Relaxed surfaces of Ba4Sc2AgO7Br2 (I4mm)

Miller indices refer to the conventional cell with roughly a = 4.2 Å, c = 33.7 Å. A slab's termination, or an adsorbate's site, needn't be the most stable one. Unless it was free, the lattice is the bulk crystal's, which may come from another functional.

A (001) slab (1 Ag, 4 Ba, 2 Br, 7 O and 2 Sc atoms), relaxed in r2SCAN+rVV10 with the first 6 atoms held:
16
Lattice="4.2227 0 0 0 4.2227 0 0 0 29.9822" pbc="T T F"
O 0 0 13.049
Ba 2.111 2.111 13.055
Sc 0 0 14.99
O 2.111 0 15.288
O 0 2.111 15.288
Ba 2.111 2.111 17.006
Br 0 0 7.824
Ba 2.111 2.111 9.17
O 2.111 0 10.839
O 0 2.111 10.839
Sc 0 0 11.081
Ag 0 0 18.822
O 2.111 0 18.887
O 0 2.111 18.887
Ba 2.111 2.111 20.658
Br 0 0 22.092

A (213) slab (6 Ag, 24 Ba, 12 Br, 42 O and 12 Sc atoms), relaxed in r2SCAN+rVV10 with the first 37 atoms held:
96
Lattice="9.4422 0 0 -0.9442 16.7444 0 0 0 27.8996" pbc="T T F"
O 0.944 15.947 11.942
O 4.721 3.733 12.122
Sc 0 3.512 12.16
Br 2.833 9.091 12.16
Ba 5.665 14.253 12.232
O 0 1.569 12.493
O 0.944 12.375 12.555
Ba 2.833 5.557 12.767
Sc 8.498 16.4 12.822
Ba 5.665 10.645 12.852
O 3.777 16.107 12.872
O 7.554 3.893 13.053
Ba 2.833 1.723 13.425
Br 5.665 6.963 13.484
O 3.777 12.535 13.485
Ag 8.498 12.618 13.471
O 6.61 16.266 13.803
Sc 5.665 3.832 14.021
O 0.944 4.053 13.983
Br 8.498 9.41 14.022
Ba 1.888 14.573 14.094
O 5.665 1.888 14.355
O 6.61 12.695 14.416
Ba 8.498 5.877 14.628
Ba 1.888 10.964 14.713
O 0 16.426 14.733
Sc 4.721 16.72 14.683
O 3.777 4.212 14.914
Ba 8.498 2.042 15.286
Br 1.888 7.283 15.345
O 0 12.854 15.347
Ag 4.721 12.937 15.332
O 2.833 16.586 15.664
O 6.61 4.372 15.844
Sc 1.888 4.151 15.882
Br 4.721 9.73 15.883
Ba 7.554 14.892 15.955
Br 7.954 4.466 6.834
Br 0.799 8.587 8.214
O 7.977 0.856 8.733
Sc 7.409 2.715 8.692
O 2.457 3.018 8.724
Ba 3.784 13.756 8.667
O 6.666 13.953 8.76
Ba 1.049 4.973 8.861
Ba 3.475 9.88 9.197
O 1.993 15.135 9.444
Sc 6.525 15.787 9.404
Ag 6.625 11.986 9.498
O 5.733 3.067 9.558
Br 3.868 6.422 9.598
Br 6.597 9.388 9.695
Ba 1.086 1.175 9.752
O 1.869 11.793 9.855
Sc 3.722 3.154 10.203
O 8.558 3.436 10.151
O 4.718 15.697 10.174
Ba 0.011 13.904 10.32
O 4.537 12.046 10.618
Ba 6.561 5.196 10.841
O 3.633 1.307 10.87
Ba -0.013 10.246 10.992
Sc 2.796 16.119 10.992
O 7.611 15.728 11.065
O 1.844 3.703 11.287
Br -0.071 6.695 11.528
Ag 2.787 12.254 11.625
Ba 6.434 1.44 11.693
O 7.619 12.126 11.673
O 1.736 2.228 16.121
O 2.766 12.924 16.239
Sc 1.949 0.301 16.513
O 6.601 0.16 16.568
Ba 4.726 6.115 16.748
Ba 7.605 11.365 16.716
O 0.002 4.734 16.893
Ba 4.662 2.527 17.155
O 5.611 13.14 17.174
Ag 0.99 13.283 17.192
O 0.106 0.215 17.497
Sc 7.45 4.377 17.666
O 2.658 4.659 17.689
Br 7.56 7.481 17.704
Br 1.172 9.878 18.001
O 8.58 13.292 17.986
Sc 7.719 0.524 18.185
O 2.952 0.841 18.228
O 7.894 2.51 18.179
Ba 3.712 15.568 18.163
Ba 1.106 6.513 18.267
O 5.734 4.627 18.423
Ba 3.747 11.86 18.398
Ba 1.167 2.467 18.738
O 2.122 13.623 18.781
Ag 7.355 14.521 19.104
O 5.96 16.02 19.449

A (101) slab (3 Ag, 12 Ba, 6 Br, 21 O and 6 Sc atoms), relaxed in r2SCAN+rVV10 with the first 16 atoms held:
48
Lattice="4.2227 0 0 -2.1113 16.6375 0 0 0 27.9164" pbc="T T F"
Ag 0 5.225 12.089
O 2.111 5.308 12.099
Br 0 8.453 12.502
Ba 0 12.009 12.956
O 2.111 13.684 13.171
Ba 0 15.868 13.45
O 0 1.446 13.734
Ba 2.111 3.15 13.952
O 0 5.04 14.193
Ba 2.111 6.782 14.416
Br 2.111 10.487 14.89
O 0 13.416 15.265
Sc 2.111 13.639 15.294
O 2.111 15.594 15.544
Sc 0 0.882 15.79
O 2.111 1.178 15.828
Ag 0 6.012 7.824
O 2.111 5.748 8.03
Br 0 9.114 8.074
Ba 0 12.73 8.707
O 2.111 14.204 9.023
O 0 1.818 9.637
Ba 2.111 3.733 9.625
Ba 0 16.532 9.555
Ba 2.111 7.429 10.042
O 0 5.552 10.058
Br 2.111 11.121 10.614
O 0 13.972 11.047
Sc 2.111 14.165 11.096
O 2.111 16.123 11.412
Sc 0 1.447 11.623
O 2.111 1.688 11.677
Ag 0 4.818 16.322
O 2.111 4.887 16.363
Br 0 7.965 16.715
Ba 0 11.327 17.267
O 2.111 13.046 17.314
Ba 0 15.221 17.586
O 0 1.131 17.88
Ba 2.111 2.689 18.113
O 0 4.789 18.449
Ba 2.111 6.354 18.584
O 0 12.996 19.295
Sc 2.111 13.167 19.292
O 2.111 15.15 19.3
Br 2.111 10.001 19.45
Sc 0 0.375 19.718
O 2.111 0.786 19.924

A (215) slab (6 Ag, 24 Ba, 12 Br, 42 O and 12 Sc atoms), relaxed in r2SCAN+rVV10 with the first 39 atoms held:
96
Lattice="9.4422 0 0 -4.7211 17.165 0 0 0 27.8837" pbc="T T F"
O 0.944 0.936 11.748
Br 4.721 11.049 11.801
O 2.833 14.357 11.837
Ba 8.498 3.343 12.041
O 6.61 5.719 12.343
Ba -1.888 12.669 12.319
Sc 1.888 5.504 12.405
O 3.777 1.196 12.655
O -3.777 14.617 12.744
Ag 0.944 14.698 12.721
Ba 4.721 7.603 12.787
O 1.888 3.608 12.947
Ba 3.777 16.709 13.128
O 0 5.979 13.251
Br -1.888 9.078 13.347
Sc 1.888 1.742 13.481
O 6.61 1.456 13.563
Br 0.944 11.569 13.616
O -0.944 14.877 13.652
Ba 4.721 3.862 13.857
Ba 3.777 13.189 14.135
Sc 7.554 6.023 14.221
O 2.833 6.239 14.159
O 0 1.715 14.471
Ag -2.833 15.217 14.537
Ba 0.944 8.122 14.602
O 1.888 15.136 14.56
O 7.554 4.127 14.763
Ba 4.721 0.063 14.944
O 5.665 6.498 15.067
Br 3.777 9.597 15.162
Sc 7.554 2.261 15.297
O 2.833 1.975 15.379
Br -2.833 12.088 15.432
O 4.721 15.396 15.468
Ba 0.944 4.381 15.672
Sc 3.777 6.542 16.036
O -0.944 6.758 15.975
Ba 0 13.708 15.951
Br 0.481 5.77 6.936
Sc -0.136 4.327 9.021
Ba 2.94 6.438 8.995
O 4.366 4.532 9.086
O 3.367 14.082 9.246
O 0.355 2.464 9.317
Ba 1.528 15.889 9.314
Br 5.669 7.871 9.578
O -3.889 16.086 9.671
O 7.645 4.778 9.849
Br -0.828 10.751 9.885
O 4.667 0.425 10.141
Sc -0.041 0.665 10.065
Ba 3.045 2.748 10.238
O 0.993 5.187 10.423
Ba 1.99 12.233 10.432
Sc 5.665 4.93 10.537
Ag 4.512 14.661 10.734
O 7.549 0.501 10.809
Ba -0.999 7.119 10.875
O 0.077 14.193 10.96
Ba -1.837 16.195 11.257
O 5.63 3.153 11.397
Br 1.89 8.511 11.417
O 3.749 5.515 11.537
Sc 5.673 1.253 11.659
O 5.731 2.079 16.316
O -1.893 15.618 16.295
Ag 2.848 15.749 16.372
O 3.698 4.635 16.496
Ba 6.635 8.607 16.646
Ba 1.021 0.561 16.733
O 1.92 7.164 17
Sc 3.869 2.746 17.077
O 8.49 2.613 17.178
Br 0.082 9.95 17.406
Ba 6.549 5.111 17.484
O 0.998 15.907 17.5
Br 3.095 12.472 17.705
Sc -0.101 6.963 17.779
O 4.571 7.217 17.786
Ba -3.591 14.411 17.889
O 2.016 2.808 18.07
Ba 3.026 9.081 18.172
O 3.76 16.156 18.191
Ag -0.865 16.392 18.344
O 0.339 5.149 18.5
O -1.818 7.287 18.504
Ba 6.647 1.435 18.712
Sc 0.176 3.185 18.724
O 4.882 3.395 18.725
Ba 3.07 5.136 19.03
O -2.773 16.428 19.066
Br -0.75 13.236 19.262
Ba 2.005 14.895 19.452
Ag 0.594 0.537 19.911
O 8.704 2.116 20.095

A (213) slab (6 Ag, 24 Ba, 12 Br, 42 O and 12 Sc atoms), relaxed in r2SCAN+rVV10 with the first 37 atoms held:
96
Lattice="9.4422 0 0 -0.9442 16.7444 0 0 0 26.787" pbc="T T F"
O 4.721 15.628 11.442
O 8.498 3.414 11.622
Sc 3.777 3.193 11.66
Br 6.61 8.771 11.661
Ba 0 13.934 11.733
O 3.777 1.249 11.994
O 4.721 12.056 12.055
Ba 6.61 5.238 12.267
Sc 2.833 16.081 12.322
Ba 0 10.325 12.352
O 7.554 15.787 12.373
O 1.888 3.573 12.553
Ba 6.61 1.403 12.926
Br 0 6.644 12.984
O 7.554 12.215 12.986
Ag 2.833 12.298 12.972
O 0.944 15.947 13.303
Sc 0 3.512 13.522
O 4.721 3.733 13.484
Br 2.833 9.091 13.522
Ba 5.665 14.253 13.594
O 0 1.569 13.855
O 0.944 12.375 13.916
Ba 2.833 5.557 14.129
Ba 5.665 10.645 14.213
O 3.777 16.107 14.234
Sc 8.498 16.4 14.184
O 7.554 3.893 14.414
Ba 2.833 1.723 14.787
Br 5.665 6.963 14.845
O 3.777 12.535 14.847
Ag 8.498 12.618 14.833
O 6.61 16.266 15.165
O 0.944 4.053 15.345
Sc 5.665 3.832 15.383
Br 8.498 9.41 15.383
Ba 1.888 14.573 15.455
Br 4.641 8.132 7.646
O 2.319 0.546 8.158
Sc 1.721 2.35 8.214
O 6.257 2.694 8.191
Ba 7.545 13.428 8.184
O 0.928 13.681 8.159
Ba 4.924 4.674 8.465
Ba 7.257 9.607 8.737
O 5.744 14.873 8.922
Sc 0.846 15.463 8.881
O 0.065 2.756 9.004
Br 7.726 6.069 9.031
Ag 0.966 11.711 8.992
Br 0.957 9.061 9.084
Ba 4.914 0.776 9.257
O 5.616 11.482 9.328
O 2.895 3.219 9.487
Sc 7.501 2.825 9.715
O 8.491 15.4 9.672
Ba 3.798 13.559 9.85
O 8.32 11.732 10.084
O 7.41 0.984 10.351
Ba 0.885 4.89 10.438
Ba 3.745 9.931 10.507
O 1.953 15.439 10.523
Sc 6.571 15.788 10.5
O 5.601 3.404 10.724
Br 3.707 6.369 11.002
O 1.963 11.805 11.14
Ag 6.559 11.939 11.124
Ba 0.75 1.061 11.273
O 5.511 1.893 15.571
O 6.556 12.583 15.702
O 0.005 16.56 16.038
Sc 4.793 16.733 16.04
Ba 1.899 11.043 16.239
O 3.805 4.371 16.337
Ba 8.49 5.873 16.46
Ba 8.443 2.252 16.701
O -0.101 12.827 16.671
Ag 4.786 12.953 16.683
O 2.932 16.616 16.979
Sc 1.827 4.069 17.147
Br 1.983 7.088 17.12
O 6.437 4.269 17.2
Br 4.694 9.698 17.255
O 2.936 13.005 17.46
O 2.257 2.18 17.626
Sc 2.058 0.203 17.667
O 6.726 0.518 17.727
Ba 7.501 15.176 17.662
Ba 4.988 6.293 17.844
O 0.114 4.24 17.94
Ba 7.443 11.315 17.94
Ba 4.951 2.196 18.233
O 5.907 13.23 18.277
Ag 1.724 14.211 18.609
Br 7.569 7.958 18.925
O 0.304 15.682 18.923

A (211) slab (6 Ag, 24 Ba, 12 Br, 42 O and 12 Sc atoms), relaxed in r2SCAN+rVV10 with the first 36 atoms held:
96
Lattice="9.4422 0 0 2.8327 16.53 0 0 0 27.014" pbc="T T F"
Ba 4.721 0.235 11.445
O 2.833 14.536 11.573
Ba 7.554 12.82 11.671
O 2.833 10.918 11.78
Ba 7.554 9.165 11.88
Br 7.554 5.435 12.093
Sc 7.554 2.263 12.275
O 2.833 2.487 12.262
O 7.554 0.295 12.387
O 5.665 14.59 12.515
Sc 10.386 14.887 12.498
O 5.665 10.972 12.722
Ag 10.386 11.055 12.717
Br 10.386 7.806 12.903
Ba 0.944 4.227 13.108
O 5.665 2.541 13.205
Ba 0.944 0.343 13.33
O 8.498 14.644 13.458
Ba 3.777 12.928 13.556
O 8.498 11.025 13.665
Ba 3.777 9.273 13.765
Br 3.777 5.543 13.979
O 8.498 2.595 14.147
Sc 3.777 2.371 14.16
O 3.777 0.403 14.273
O 11.331 14.698 14.401
Sc 6.61 14.995 14.384
O 11.331 11.079 14.608
Ag 6.61 11.163 14.603
Br 6.61 7.914 14.789
Ba 6.61 4.335 14.993
O 1.888 2.649 15.09
Ba 6.61 0.451 15.216
O 4.721 14.751 15.343
Ba 9.442 13.036 15.441
O 4.721 11.133 15.55
Br 5.905 4.176 7.32
Ba 5.318 12.762 7.97
O 9.24 13.12 8.04
Ba 5.55 8.919 8.248
O 6.01 0.043 8.574
Sc 5.514 1.927 8.717
Br 8.506 7.775 8.69
O 0.585 2.116 8.798
Ag 8.241 11.467 8.808
O 3.731 10.606 8.879
Sc 8.442 14.649 8.946
O 3.783 14.134 8.965
Ba 8.63 4.023 9.225
Ba 8.675 0.161 9.607
O 3.856 2.123 9.618
O 6.585 14.264 9.638
O 6.527 10.582 9.696
Ba 11.283 12.717 9.74
Br 1.966 5.402 9.962
Ba 1.798 9.042 10.041
Sc 1.857 2.105 10.307
O 6.665 2.397 10.259
O 1.797 0.184 10.714
O 9.435 14.48 10.665
Sc 4.705 14.798 10.666
Ag 4.685 10.885 10.8
Br 4.711 7.62 10.941
O 9.501 10.786 10.861
Ba 4.67 4.1 11.197
O 9.405 2.525 11.409
Ba 9.45 9.396 15.847
O 4.808 2.723 15.941
Br 9.485 5.745 15.899
Sc 9.455 2.516 16.016
O 9.261 0.57 16.052
O 7.566 14.863 16.202
Sc 2.873 15.135 16.245
O 7.464 11.11 16.422
Ag 2.885 11.272 16.423
Br 2.972 7.935 16.738
O 7.597 3.007 17.128
Ba 2.884 4.373 17.114
O 10.533 11.307 17.213
O 10.492 14.888 17.223
Ba 2.817 0.689 17.253
Ba 5.719 9.551 17.565
Ba 5.518 13.411 17.726
Sc 5.616 2.533 17.772
O 5.972 0.607 17.946
O 0.804 2.822 17.875
Sc 8.575 15.146 17.909
O 3.858 15.472 17.997
Br 5.805 5.721 18.152
O 3.781 11.106 18.208
O 3.92 2.743 18.586
Ba 8.67 0.477 18.666
Ba 8.752 4.602 18.693
Ag 1.901 9.945 18.824
O 7.304 14.337 19.033
Br 9.197 8.346 19.085

A (110) slab (4 Ag, 16 Ba, 8 Br, 28 O and 8 Sc atoms), relaxed in r2SCAN+rVV10:
64
Lattice="5.9718 0 0 -2.9859 16.503 0 0 0 27.7436" pbc="T T F"
O 1.659 5.888 8.197
O 4.457 2.129 8.375
O -1.254 14.546 8.399
Br 2.906 11.538 9.011
Ba 2.854 7.778 9.223
Br -0.115 9.084 9.158
Ba -0.081 12.548 9.194
Ba 3.054 4.017 9.267
Ba 3.024 0.03 9.365
Ag 0.087 5.862 9.409
Sc 3.206 14.539 9.608
Sc -0.2 1.9 9.722
O 2.932 16.463 9.871
O 1.613 2.385 10.727
O 4.384 6.034 10.672
O 1.346 14.155 10.708
O 1.524 5.981 11.016
O -1.604 14.129 11.134
O 4.524 2.397 11.179
Ba -0.013 7.751 12.313
Br 2.96 9.079 12.315
Br -0.057 11.294 12.295
Sc 0.028 14.464 12.336
O -0.019 16.467 12.288
Sc 2.94 1.935 12.378
Ba 0.057 4.065 12.429
Ag 3.058 5.926 12.36
Ba 2.919 12.474 12.379
Ba 2.982 16.421 12.538
O 1.379 2.205 13.75
O 4.626 5.99 13.834
O 1.565 14.275 13.76
O 1.641 5.99 13.91
O 4.365 2.205 13.993
O -1.421 14.275 13.983
Ba -0.004 16.421 15.205
Ba 3.043 4.065 15.314
Sc -0.046 1.935 15.366
Ag 0.072 5.926 15.383
Ba 2.973 7.751 15.431
Br -0.026 9.079 15.429
Br 2.929 11.294 15.449
Ba -0.067 12.474 15.364
Sc 3.014 14.464 15.407
O 2.967 16.467 15.456
O 1.538 2.397 16.565
O 1.382 14.129 16.609
O 4.51 5.981 16.727
O 4.599 2.385 17.016
O -1.64 14.155 17.036
O 1.398 6.034 17.072
O -0.054 16.463 17.872
Sc 2.786 1.9 18.022
Sc 0.221 14.539 18.135
Ag 3.073 5.862 18.334
Ba 0.039 0.03 18.379
Ba 0.068 4.017 18.477
Ba -0.131 7.778 18.52
Ba 2.905 12.548 18.549
Br 2.871 9.084 18.585
Br -0.08 11.538 18.733
O 1.732 14.546 19.345
O 1.472 2.129 19.368
O 4.645 5.888 19.547
